Relaxed structures: Tm on InGaAs2(001)

The contact is strained to fit the semiconductor's face, in one or more orientations, and the learned potential PET-MAD chose the terminations. DFT then relaxed each cell, with the semiconductor's middle held.

A periodic cell with two interfaces (As32Ga14In12Tm24), relaxed in r2SCAN:
82
Lattice="4.1541 4.1541 0 -8.3083 4.1541 0 3.7603 -1.1299 40.943" pbc="T T T"
Ga 0 0 0
Ga -4.154 4.154 0
Ga 0 4.154 0
As -6.231 4.154 1.363
As -2.077 4.154 1.363
As 2.077 4.154 1.363
In -2.077 2.077 2.96
In 2.077 2.077 2.96
In -2.077 6.231 2.96
As 0 2.077 4.557
As -4.154 6.231 4.557
As 0 6.231 4.557
Ga -4.154 4.154 5.92
Ga 0 4.154 5.92
Ga 4.154 4.154 5.92
As 2.083 4.088 7.311
As -6.244 4.19 7.296
As -2.068 4.255 7.287
In -1.86 2.111 8.755
In 2.443 2.066 9.045
In -2.522 6.312 8.978
As -4.123 2.328 10.44
As -0.107 2.165 10.813
Tm -6.148 4.276 11.629
Tm -2.086 4.364 11.613
Tm 2.118 4.311 11.688
As -4.128 6.389 12.583
Ga 0.032 6.338 12.88
Ga 0.146 0.794 13.712
Ga -0.026 3.841 13.712
Tm 2.458 2.372 14.838
Tm -2.151 6.543 14.921
Tm -2.194 2.265 15.012
As -4.115 4.497 16.048
As -0.099 4.633 16.129
As 4.157 4.294 16.264
Tm 2.228 0.532 18.109
Tm -2.131 4.246 18.103
Tm 1.881 4.52 18.201
As -0.686 6.489 19.098
As 0.041 2.485 19.154
Tm -2.911 6.944 21.12
Tm -0.367 4.552 21.185
Tm 2.033 2.163 21.274
Tm -3.843 3.732 21.293
Tm -1.123 1.225 21.413
Tm 2.557 0.19 24.047
Tm 0.983 5.844 24.027
Tm -0.009 2.662 24.234
Tm 3.544 3.373 24.193
Tm -2.402 5.128 24.189
As -0.406 4.899 26.213
As 3.856 1.077 26.502
As -0.368 0.884 26.601
Tm 5.97 3.036 27.122
Tm -2.412 3.001 27.206
Tm 1.665 2.993 27.166
Ga -0.266 3.928 29.114
Ga -0.391 6.273 29.07
Tm 3.867 0.934 29.359
Tm -0.356 0.965 29.425
As 1.921 2.902 30.121
As 5.771 3.134 30.063
As -2.407 3.026 30.215
In 1.604 5.028 31.952
In -2.42 5.188 31.96
In 1.677 0.93 32.093
As 3.797 0.94 33.633
As -0.454 0.951 33.631
As -0.405 5.101 33.634
Ga -4.548 3.024 35.023
Ga -0.394 3.024 35.023
Ga 3.76 3.024 35.023
As -2.471 3.024 36.386
As 1.683 3.024 36.386
As 5.837 3.024 36.386
In 1.683 0.947 37.983
In -2.471 5.101 37.983
In 1.683 5.101 37.983
As -0.394 0.947 39.58
As 3.76 0.947 39.58
As -0.394 5.101 39.58
